Relaxed structures from a DFT study of a regular O atom near the interface of amorphous HfO2 on amorphous InGaZn4O7

They can include metastable forms and reference structures, such as a clean host or a free molecule. Learned potentials proposed many of the starting structures, and made any amorphous part.

A reaction's end (Ga11HHf40In11O157Zn44, charge +1), relaxed in r2SCAN:
264
Lattice="11 0 0 0 11 0 0 0 26.5684" pbc="T T T"
O 4.275 8.752 0.218
H 3.482 9.317 0.191
O 10.948 7.121 0.566
O 2.916 6.546 0.762
In 1.439 2.468 0.866
O 6.738 8.951 0.859
O 9.712 9.485 0.859
Zn 7.348 7.093 1.107
Zn 0.201 10.719 1.063
O 6.189 5.53 1.327
Zn 5.905 1.808 1.445
O 1.281 4.438 1.501
O 1.919 9.877 1.524
O 5.187 10.987 1.493
In 7.981 10.485 1.583
Zn 2.669 8.193 1.946
O 10.852 1.514 2.039
Zn 4.45 5.96 2.011
Zn 3.355 0.052 2.167
Zn 10.139 7.912 2.178
O 7.789 1.416 2.326
O 2.621 1.824 2.486
Zn 5.527 9.123 2.483
O 5.386 3.257 2.58
O 8.913 4.093 2.687
Zn 6.941 4.346 2.707
Ga 9.297 2.324 2.79
O 8.413 7.235 2.782
O 4.307 7.73 2.956
Zn 1.459 5.123 3.251
O 3.443 5.373 3.624
O 0.119 6.483 3.642
O 7.052 9.921 3.554
Zn 0.981 1.804 3.727
In 3.737 3.175 3.754
O 10.268 9.153 3.893
O 4.017 10.526 3.993
In 9.052 5.69 4.126
Zn 5.812 0.209 4.376
O 9.969 1.851 4.527
O 1.724 3.483 4.461
O 2.198 8.316 4.453
Zn 8.212 8.681 4.47
O 7.105 4.86 4.633
Ga 3.621 6.947 4.701
Zn 10.15 10.912 4.727
Ga 0.405 7.933 4.758
O 5.051 2.024 5.018
O 1.282 0.258 5.083
Ga 2.747 9.988 5.143
Zn 6.383 3.334 5.475
O 8.304 7.181 5.667
O 5.064 7.331 5.771
Zn 1.067 4.671 5.93
O 10.072 4.949 5.867
Zn 9.579 3.054 6.116
Zn 6.559 6.112 6.121
O 8.897 10.349 6.095
O 2.423 6.092 6.231
O 6.022 10.817 6.373
Ga 1.196 1.335 6.628
O 0.133 7.928 6.565
O 7.784 2.398 6.724
Zn 5.381 8.963 6.747
Zn 4.697 1.284 6.764
Ga 7.705 0.479 6.931
O 0.484 2.985 6.93
O 5.351 4.464 6.869
O 3.278 9.44 6.856
In 9.483 6.57 7.331
O 2.868 1.098 7.37
Zn 10.228 9.556 7.376
Zn 3.737 5.296 7.498
Zn 2.011 7.673 7.558
O 0.084 0.314 7.689
O 7.629 5.522 7.957
O 6.364 8.337 8.349
In 6.587 3.642 8.416
O 5.237 2.003 8.497
Ga 2.672 10.457 8.451
O 7.711 0.264 8.743
Zn 0.655 3.881 8.724
O 10.706 5.57 8.728
O 9.421 8.38 8.745
O 3.491 6.903 8.834
O 1.448 9.109 8.823
O 2.618 4.152 8.871
Zn 3.329 2.362 9.199
Ga 0.239 0.933 9.43
Zn 4.647 8.357 9.453
Zn 5.755 0.536 9.623
In 6.744 6.459 9.603
O 4.2 10.249 9.573
O 2.048 0.79 9.807
O 10.675 2.604 9.81
In 7.724 9.343 9.795
O 5.345 4.898 10.011
In 10.96 8.953 10.324
Zn 8.276 1.362 10.419
O 7.372 3.127 10.399
In 3.289 5.519 10.447
O 10.106 10.888 10.377
Ga 10.294 5.924 10.462
O 8.44 6.13 10.868
O 6.059 7.999 10.855
O 4.077 2.107 11.031
O 0.559 7.113 11.064
O 6.916 10.988 11.092
Zn 5.577 3.366 11.36
In 3.324 0 11.516
O 8.951 8.87 11.495
Zn 8.42 4.279 11.632
O 10.42 4.562 11.721
Zn 10.771 2.638 11.769
O 1.582 9.808 11.912
O 2.285 4.606 12.07
O 3.714 6.903 12.084
Zn 2.074 7.971 12.173
Zn 9.407 10.641 12.239
O 9.081 1.615 12.286
Zn 2.746 2.681 12.392
Zn 8.299 7.393 12.541
Ga 5.167 7.963 12.568
O 4.705 9.753 12.567
Zn 6.368 10.797 12.937
O 1.019 1.839 12.97
Zn 0.56 5.469 13.066
O 5.139 4.03 13.156
O 6.545 7.041 13.415
O 3.711 0.957 13.45
O 8.175 4.124 13.557
Zn 3.481 5.142 13.606
Zn 1.038 10.889 13.686
O 6.534 1.631 13.773
O 1.386 7.139 13.773
Ga 8.264 2.291 13.853
O 9.548 6.681 13.875
O 10.204 9.993 13.871
Zn 6.476 5.102 13.974
Zn 10.742 8.145 14.32
O 7.151 9.604 14.278
O 2.951 3.229 14.39
O 10.928 4.291 14.635
Zn 4.07 10.283 14.591
Hf 4.801 2.254 14.673
O 4.51 8.231 14.714
O 2.174 9.751 14.878
Hf 1.137 2.719 14.982
O 9.302 1.544 15.175
Hf 9.276 5.28 15.339
O 3.103 5.781 15.43
Hf 2.571 7.739 15.416
Hf 8.732 10.349 15.36
Hf 6.498 7.863 15.52
O 0.969 0.887 15.604
O 7.255 5.914 15.609
O 4.753 0.706 16.015
O 5.102 3.789 16.031
O 8.457 8.367 16.108
O 8.192 3.781 16.228
O 0.634 7.965 16.152
O 7.523 0.479 16.541
O 10.233 10.026 16.617
O 1.834 3.342 16.813
Hf 1.298 10.3 16.86
O 5.36 6.575 17.016
O 5.862 9.113 17.009
Hf 3.388 4.663 17.112
O 9.806 6.046 17.127
Hf 8.724 2.084 17.209
O 2.893 8.788 17.191
Hf 6.59 4.728 17.367
Hf 10.079 8.057 17.451
Hf 5.832 0.078 17.657
O 1.931 0.717 18.082
O 10.24 3.534 18.062
Hf 4.458 7.934 18.192
O 10.139 1.052 18.296
O 7.232 2.867 18.321
O 2.964 6.242 18.33
Hf 0.901 2.329 18.508
O 4.877 4.273 18.499
O 0.312 9.407 18.635
O 7.668 5.829 18.744
O 8.736 8.669 18.923
O 7.475 0.286 19.006
O 4.735 9.882 18.981
O 5.081 1.499 19.219
O 2.3 3.81 19.243
Hf 9.551 5.121 19.179
O 0.284 6.86 19.338
Hf 9.344 10.617 19.548
O 5.601 7.406 19.851
Hf 4.172 3.242 20.088
Hf 1.836 5.687 20.092
Hf 7.186 1.988 20.295
Hf 7.636 7.68 20.285
O 8.626 3.641 20.374
Hf 1.045 8.777 20.361
O 0.606 2.015 20.517
O 2.377 10.321 20.528
O 2.73 7.587 20.648
Hf 4.339 10.974 20.56
O 10.926 4.684 20.744
O 8.958 1.12 20.847
O 8.96 6.404 20.934
O 10.852 10.351 21.04
O 5.887 3.418 21.116
O 3.311 1.676 21.179
O 3.584 5.037 21.194
O 8.319 9.515 21.296
O 6.148 0.517 21.44
Hf 9.981 2.743 21.567
Hf 4.665 7.382 21.686
Hf 1.562 0.719 21.802
O 4.68 9.441 21.916
O 10.911 7.999 22.062
O 6.686 7.971 22.168
O 1.387 5.963 22.334
Hf 10.213 5.891 22.452
O 7.868 2.543 22.684
O 5.704 5.888 22.726
Hf 6.59 10.03 22.702
Hf 9.852 9.873 22.826
O 10.84 1.165 22.949
O 1.634 9.743 22.949
O 1.765 3.342 23.018
Hf 6.544 4.074 22.963
O 10.296 3.943 23.203
Hf 3.001 4.759 23.158
O 8.262 5.502 23.431
O 3.518 7.198 23.387
Hf 1.496 7.748 23.444
O 8.267 10.897 23.56
O 4.627 3.499 23.651
O 2.354 1.034 23.752
O 8.788 8.293 23.811
Hf 7.084 7.078 24.116
O 5.731 0.62 24.259
Hf 0.545 2.507 24.473
O 10.967 6.738 24.486
O 6.018 8.902 24.527
Hf 7.779 1.541 24.636
O 10.803 9.634 24.695
Hf 4.04 1.917 24.858
Zn 9.131 4.176 24.901
Hf 1.813 10.471 24.926
O 7.172 3.607 24.972
O 2.498 5.633 24.98
O 9.553 2.119 25.109
O 2.202 8.469 25.244
O 5.558 6.191 25.347
Hf 3.832 7.141 25.517
O 2.376 2.881 25.631
Hf 9.837 8.091 25.639
O 3.653 0.012 25.736
O 10.967 4.127 25.744
O 8.197 6.956 25.912
Hf 5.626 10.276 26.013
O 0.805 0.843 26.061
O 7.327 0.403 26.311
Zn 5.907 4.406 26.275
O 5.11 2.601 26.384
Hf 1.071 5.621 26.462

A reaction's end (Ga11HHf40In11O157Zn44, charge +1), relaxed in r2SCAN:
264
Lattice="11 0 0 0 11 0 0 0 26.5684" pbc="T T T"
O 4.405 8.6 0.074
O 10.934 7.096 0.547
O 2.945 6.463 0.649
H 4.25 0.349 0.747
In 1.458 2.501 0.85
O 9.7 9.487 0.868
O 6.697 9.032 0.962
Zn 0.134 10.782 1.037
Zn 7.322 7.132 1.098
O 6.148 5.575 1.303
Zn 5.961 1.885 1.406
Zn 2.876 8.364 1.392
O 4.908 0.147 1.468
O 1.289 4.467 1.474
O 1.817 9.92 1.534
In 8.009 10.521 1.578
O 10.812 1.577 2.011
Zn 4.391 5.993 1.978
Zn 10.146 7.916 2.172
O 7.757 1.45 2.307
O 2.568 1.851 2.527
Zn 3.09 10.977 2.489
O 5.364 3.28 2.586
Zn 5.591 8.997 2.609
O 8.86 4.146 2.681
Zn 6.885 4.42 2.711
Ga 9.262 2.384 2.767
O 8.382 7.293 2.773
O 4.191 7.799 2.871
Zn 1.433 5.196 3.211
O 3.419 5.43 3.617
O 0.083 6.54 3.635
O 6.994 9.988 3.565
Zn 0.91 1.907 3.736
In 3.703 3.231 3.751
O 10.23 9.203 3.906
In 9.007 5.75 4.125
O 3.998 10.542 4.123
Zn 5.787 0.272 4.425
O 1.687 3.564 4.448
O 9.933 1.9 4.508
Zn 8.216 8.774 4.515
O 7.063 4.912 4.631
Ga 3.574 7.039 4.641
O 2.167 8.376 4.592
Zn 10.153 10.963 4.74
Ga 0.376 7.982 4.762
O 5.012 2.076 5.034
O 1.258 0.307 5.104
Ga 2.708 10.021 5.27
Zn 6.35 3.386 5.482
O 8.256 7.232 5.67
O 5.046 7.414 5.684
Zn 1.028 4.729 5.925
O 10.03 4.992 5.855
Zn 9.546 3.101 6.111
Zn 6.507 6.169 6.111
O 8.865 10.389 6.084
O 2.384 6.122 6.256
O 6.001 10.861 6.398
O 0.075 7.957 6.57
Ga 1.165 1.377 6.653
O 7.757 2.437 6.722
Zn 4.664 1.325 6.78
Zn 5.362 8.993 6.757
Ga 7.685 0.521 6.944
O 0.45 3.028 6.921
O 5.329 4.519 6.875
O 3.294 9.466 6.945
In 9.447 6.603 7.332
O 2.838 1.116 7.386
Zn 10.196 9.587 7.385
Zn 3.693 5.314 7.494
Zn 1.973 7.685 7.57
O 0.04 0.351 7.695
O 7.607 5.552 7.961
In 6.566 3.678 8.421
O 6.336 8.357 8.352
O 5.218 2.038 8.505
Ga 2.656 10.477 8.499
Zn 0.631 3.905 8.723
O 10.681 5.594 8.722
O 7.699 0.293 8.752
O 3.47 6.924 8.848
O 9.384 8.41 8.75
O 1.407 9.135 8.822
O 2.597 4.166 8.879
Zn 3.307 2.382 9.22
Ga 0.22 0.949 9.442
Zn 4.629 8.374 9.465
Zn 5.736 0.576 9.643
In 6.734 6.48 9.615
O 4.189 10.27 9.612
O 2.028 0.81 9.827
O 10.663 2.623 9.814
In 7.698 9.367 9.806
O 5.338 4.914 10.018
In 10.931 8.962 10.33
Zn 8.271 1.378 10.427
O 7.364 3.142 10.399
O 10.091 10.902 10.388
In 3.282 5.532 10.45
Ga 10.284 5.933 10.461
O 8.432 6.137 10.873
O 6.051 8.019 10.863
O 4.08 2.111 11.037
O 6.903 0.008 11.098
O 0.548 7.125 11.062
Zn 5.575 3.377 11.362
In 3.323 0.004 11.54
O 8.938 8.884 11.502
Zn 8.417 4.283 11.635
O 10.418 4.57 11.718
Zn 10.769 2.646 11.776
O 1.579 9.811 11.914
O 2.287 4.608 12.072
O 3.712 6.911 12.086
Zn 2.067 7.974 12.166
O 9.08 1.621 12.293
Zn 9.405 10.65 12.251
Zn 2.747 2.685 12.396
Zn 8.302 7.399 12.547
Ga 5.164 7.966 12.586
O 4.711 9.759 12.589
Zn 6.379 10.796 12.948
O 1.021 1.835 12.967
Zn 0.563 5.464 13.064
O 5.141 4.027 13.159
O 6.55 7.032 13.412
O 3.708 0.96 13.458
O 8.181 4.118 13.559
Zn 3.483 5.138 13.608
Zn 1.044 10.881 13.689
O 6.541 1.631 13.781
O 1.393 7.129 13.767
Ga 8.273 2.288 13.87
O 9.557 6.671 13.868
O 10.213 9.985 13.872
Zn 6.481 5.094 13.974
Zn 10.747 8.133 14.319
O 7.171 9.592 14.271
O 2.955 3.227 14.392
O 10.938 4.279 14.625
Zn 4.08 10.277 14.599
Hf 4.807 2.251 14.673
O 4.523 8.214 14.707
O 2.186 9.738 14.872
Hf 1.14 2.704 14.981
O 9.327 1.536 15.178
Hf 9.285 5.263 15.329
O 3.114 5.769 15.433
Hf 2.581 7.725 15.405
Hf 8.748 10.334 15.364
Hf 6.517 7.849 15.515
O 0.984 0.869 15.604
O 7.271 5.898 15.605
O 4.762 0.696 16.011
O 5.119 3.779 16.034
O 0.647 7.952 16.144
O 8.475 8.348 16.101
O 8.207 3.761 16.226
O 7.529 0.479 16.519
O 10.245 10.007 16.624
O 1.846 3.319 16.807
Hf 1.312 10.279 16.857
O 5.387 6.568 17.005
O 5.879 9.107 16.994
Hf 3.399 4.642 17.111
O 9.818 6.022 17.116
Hf 8.74 2.065 17.219
O 2.903 8.772 17.179
Hf 6.611 4.722 17.366
Hf 10.1 8.029 17.45
Hf 5.848 0.073 17.647
O 1.96 0.685 18.084
O 10.261 3.511 18.067
Hf 4.476 7.926 18.171
O 10.171 1.03 18.288
O 7.261 2.88 18.331
O 2.981 6.226 18.32
Hf 0.925 2.296 18.503
O 4.9 4.272 18.495
O 0.338 9.374 18.637
O 7.697 5.835 18.753
O 8.755 8.656 18.91
O 7.518 0.298 18.978
O 4.742 9.873 18.959
O 5.099 1.484 19.193
O 2.329 3.787 19.22
Hf 9.588 5.103 19.179
O 0.283 6.811 19.309
Hf 9.373 10.597 19.55
O 5.621 7.393 19.814
Hf 4.201 3.217 20.073
Hf 1.852 5.658 20.075
Hf 7.661 7.63 20.244
Hf 7.224 1.984 20.294
O 8.656 3.631 20.395
Hf 1.076 8.758 20.364
O 0.645 1.978 20.512
Hf 4.365 10.956 20.549
O 2.746 7.55 20.639
O 2.406 10.293 20.575
O 10.956 4.649 20.736
O 8.994 1.111 20.84
O 8.991 6.382 20.942
O 10.886 10.327 21.042
O 5.907 3.393 21.108
O 3.349 1.656 21.18
O 3.585 4.986 21.193
O 8.357 9.51 21.278
O 6.182 0.503 21.401
Hf 10.031 2.723 21.557
Hf 4.697 7.349 21.655
Hf 1.599 0.71 21.836
O 4.736 9.417 21.873
O 10.974 7.957 22.049
O 6.731 7.945 22.119
O 1.408 5.902 22.318
Hf 10.227 5.872 22.465
O 5.77 5.859 22.632
Hf 6.654 10.004 22.628
O 7.86 2.498 22.689
Hf 9.915 9.844 22.836
O 1.744 3.195 22.947
O 10.856 1.121 22.953
Hf 6.549 4.038 22.966
O 1.61 9.702 23.013
Hf 2.945 4.642 23.126
O 10.317 3.908 23.206
O 3.584 7.261 23.364
Hf 1.553 7.681 23.445
O 8.296 5.447 23.455
O 4.631 3.469 23.624
O 8.298 10.841 23.573
O 8.877 8.211 23.743
O 2.409 0.945 23.785
Hf 7.134 7.043 24.049
O 5.729 0.583 24.225
O 6.113 8.88 24.446
Hf 0.537 2.446 24.489
O 10.978 6.696 24.479
Hf 7.762 1.483 24.63
Hf 4.074 1.878 24.83
O 10.777 9.673 24.756
Zn 9.141 4.101 24.896
O 2.459 5.635 24.854
O 7.182 3.551 24.98
Hf 1.838 10.403 24.995
O 9.546 2.057 25.119
O 5.615 6.105 25.23
O 2.147 8.389 25.278
Hf 3.907 7.106 25.46
O 2.393 2.878 25.584
Hf 9.86 8.079 25.624
O 10.981 4.079 25.747
O 3.693 0.019 25.799
O 8.151 7.068 25.912
Hf 5.615 10.105 25.949
O 0.832 0.853 26.061
O 7.24 0.382 26.337
Zn 5.91 4.406 26.253
O 5.094 2.613 26.377
Hf 1.082 5.627 26.396

A reaction's end (Ga11HHf40In11O157Zn44, charge +1), relaxed in HSE06:
264
Lattice="11 0 0 0 11 0 0 0 26.5684" pbc="T T T"
O 4.434 8.597 0.129
O 10.955 7.129 0.558
H 5.315 8.401 0.585
O 2.936 6.494 0.656
In 1.444 2.489 0.862
O 9.656 9.485 0.883
O 6.656 8.855 0.993
Zn 0.123 10.766 1.04
Zn 7.402 7.033 1.151
O 6.165 5.518 1.328
Zn 5.886 1.801 1.43
O 1.867 9.952 1.437
O 1.271 4.457 1.465
Zn 2.79 8.319 1.507
O 5.193 10.965 1.457
In 7.896 10.452 1.575
O 10.856 1.553 2.026
Zn 4.42 5.996 1.989
Zn 3.339 0.064 2.092
Zn 10.173 7.918 2.198
O 7.801 1.4 2.269
O 2.629 1.844 2.468
O 5.399 3.212 2.615
O 8.892 4.089 2.708
Zn 6.918 4.348 2.725
Zn 5.473 9.199 2.717
Ga 9.285 2.323 2.768
O 8.452 7.225 2.808
O 4.204 7.783 2.866
Zn 1.468 5.155 3.209
O 3.452 5.398 3.613
O 7.064 9.969 3.609
Zn 0.983 1.831 3.717
In 3.728 3.197 3.741
O 0.129 6.497 3.668
O 10.28 9.164 3.925
O 4.052 10.525 3.958
In 9.052 5.686 4.142
Zn 5.814 0.293 4.424
O 1.726 3.515 4.428
O 9.964 1.857 4.505
Zn 8.247 8.693 4.483
O 7.096 4.877 4.636
Ga 3.599 7.006 4.642
O 2.2 8.353 4.577
Zn 10.16 10.931 4.739
Ga 0.417 7.942 4.782
O 1.325 0.306 5.088
O 5.013 2.078 5.057
Ga 2.778 10.027 5.145
Zn 6.372 3.371 5.518
O 8.295 7.185 5.683
O 5.07 7.402 5.673
Zn 1.062 4.682 5.91
O 10.062 4.954 5.867
Zn 9.585 3.055 6.104
Zn 6.533 6.152 6.093
O 8.909 10.389 6.115
O 2.418 6.092 6.241
O 6.031 10.86 6.389
Ga 1.213 1.349 6.646
O 0.105 7.919 6.582
O 7.787 2.415 6.733
Zn 4.696 1.312 6.801
Zn 5.372 8.985 6.757
O 0.491 2.994 6.92
O 5.369 4.521 6.901
O 3.325 9.524 6.867
Ga 7.711 0.506 6.951
In 9.472 6.568 7.336
O 2.871 1.139 7.412
Zn 10.22 9.561 7.379
Zn 3.718 5.302 7.509
Zn 1.998 7.663 7.562
O 0.117 0.311 7.697
O 7.641 5.534 7.997
In 6.589 3.678 8.441
O 6.352 8.348 8.36
O 5.258 2.039 8.52
Ga 2.683 10.47 8.467
Zn 0.651 3.891 8.723
O 10.692 5.577 8.735
O 7.715 0.268 8.756
O 3.492 6.908 8.847
O 9.409 8.392 8.75
O 1.464 9.112 8.821
O 2.619 4.163 8.9
Zn 3.329 2.368 9.22
Ga 0.258 0.927 9.438
Zn 4.646 8.362 9.473
Zn 5.754 0.544 9.628
In 6.754 6.472 9.619
O 4.203 10.259 9.597
O 2.057 0.783 9.828
O 10.701 2.595 9.811
In 7.72 9.352 9.8
O 5.357 4.918 10.032
In 10.952 8.953 10.295
Zn 8.265 1.37 10.433
O 7.373 3.14 10.41
O 10.132 10.88 10.381
In 3.309 5.527 10.457
Ga 10.288 5.935 10.465
O 8.441 6.132 10.88
O 6.077 8.004 10.858
O 4.08 2.102 11.046
O 0.535 7.138 11.06
O 6.921 10.991 11.094
Zn 5.573 3.366 11.367
O 8.944 8.875 11.484
In 3.331 10.996 11.533
Zn 8.434 4.284 11.639
O 10.432 4.568 11.713
Zn 10.772 2.638 11.769
O 1.597 9.825 11.929
O 3.713 6.945 12.042
O 2.312 4.621 12.082
Zn 2.058 7.975 12.167
Zn 9.423 10.631 12.233
O 9.087 1.614 12.289
Zn 2.753 2.687 12.403
Zn 8.303 7.401 12.546
Ga 5.169 7.968 12.564
O 4.713 9.754 12.58
Zn 6.37 10.799 12.939
O 1.026 1.851 12.974
Zn 0.556 5.465 13.078
O 5.146 4.027 13.171
O 6.54 7.047 13.418
O 3.725 0.954 13.457
O 8.182 4.116 13.562
Zn 3.483 5.113 13.633
Zn 1.041 10.88 13.691
O 6.541 1.63 13.779
O 1.39 7.139 13.773
Ga 8.268 2.286 13.853
O 9.549 6.675 13.885
O 10.198 9.991 13.877
Zn 6.491 5.104 13.973
Zn 10.741 8.14 14.329
O 7.16 9.607 14.286
O 2.956 3.213 14.408
O 10.928 4.283 14.642
Zn 4.068 10.276 14.605
Hf 4.808 2.246 14.678
O 4.507 8.22 14.722
O 2.176 9.744 14.895
Hf 1.132 2.705 14.981
O 9.29 1.544 15.184
Hf 9.275 5.274 15.349
O 3.097 5.774 15.44
Hf 2.569 7.731 15.417
Hf 8.735 10.347 15.371
Hf 6.502 7.863 15.518
O 0.962 0.876 15.601
O 7.262 5.913 15.612
O 4.766 0.705 16.02
O 5.103 3.785 16.039
O 8.463 8.364 16.109
O 8.187 3.785 16.242
O 0.635 7.962 16.156
O 7.529 0.474 16.555
O 10.237 10.015 16.62
O 1.822 3.324 16.809
Hf 1.296 10.288 16.859
O 5.377 6.576 17.015
O 5.863 9.111 17.007
Hf 3.38 4.636 17.11
O 9.809 6.041 17.138
Hf 8.721 2.085 17.218
O 2.891 8.774 17.192
Hf 6.584 4.729 17.367
Hf 10.08 8.054 17.452
Hf 5.838 0.075 17.663
O 1.929 0.705 18.079
O 10.239 3.518 18.058
Hf 4.466 7.937 18.177
O 10.134 1.044 18.299
O 7.233 2.868 18.33
O 2.965 6.225 18.312
Hf 0.899 2.31 18.506
O 4.873 4.264 18.494
O 0.31 9.403 18.639
O 7.669 5.834 18.757
O 8.74 8.666 18.921
O 7.477 0.285 19.014
O 4.731 9.878 18.974
O 5.08 1.486 19.217
O 2.309 3.794 19.214
Hf 9.542 5.095 19.182
O 0.302 6.872 19.348
Hf 9.346 10.611 19.559
O 5.61 7.408 19.832
Hf 4.171 3.222 20.075
Hf 1.847 5.686 20.055
Hf 7.188 1.981 20.305
Hf 7.647 7.651 20.259
O 8.631 3.629 20.378
Hf 1.048 8.764 20.357
O 0.617 1.994 20.515
O 2.74 7.57 20.624
O 2.386 10.301 20.57
Hf 4.344 10.962 20.562
O 10.931 4.67 20.721
O 8.962 1.118 20.846
O 8.979 6.391 20.922
O 10.86 10.336 21.045
O 5.877 3.406 21.111
O 3.319 1.658 21.182
O 3.56 5 21.174
O 8.338 9.506 21.294
O 6.149 0.503 21.432
Hf 9.998 2.728 21.555
Hf 4.679 7.376 21.659
Hf 1.568 0.711 21.827
O 4.71 9.423 21.899
O 6.71 7.952 22.139
O 10.925 7.993 22.069
O 1.374 5.953 22.314
Hf 10.218 5.878 22.437
O 7.837 2.53 22.677
O 5.719 5.888 22.678
Hf 6.635 9.998 22.657
Hf 9.886 9.867 22.843
O 10.83 1.149 22.945
O 1.73 3.273 22.982
Hf 6.523 4.072 22.958
O 1.602 9.739 23
Hf 2.94 4.709 23.109
O 10.284 3.935 23.183
O 3.514 7.194 23.341
O 8.263 5.499 23.432
Hf 1.496 7.732 23.451
O 8.274 10.886 23.545
O 4.599 3.513 23.638
O 2.345 1.003 23.782
O 8.813 8.287 23.807
Hf 7.105 7.083 24.099
O 5.707 0.653 24.259
Hf 0.518 2.478 24.483
O 10.968 6.737 24.493
O 6.068 8.931 24.487
Hf 7.759 1.521 24.611
O 10.801 9.639 24.742
Hf 4.013 1.94 24.849
Zn 9.115 4.156 24.876
O 2.452 5.621 24.896
O 7.157 3.585 24.955
Hf 1.827 10.449 24.991
O 9.528 2.111 25.099
O 2.235 8.441 25.245
O 5.583 6.158 25.287
Hf 3.842 7.08 25.422
O 2.355 2.902 25.618
O 3.653 0.047 25.75
O 10.947 4.121 25.726
Hf 9.833 8.096 25.652
O 8.181 6.987 25.92
O 0.79 0.874 26.048
Hf 5.566 10.317 25.95
O 7.308 0.337 26.277
Zn 5.909 4.399 26.265
O 5.083 2.609 26.383
Hf 1.055 5.622 26.413
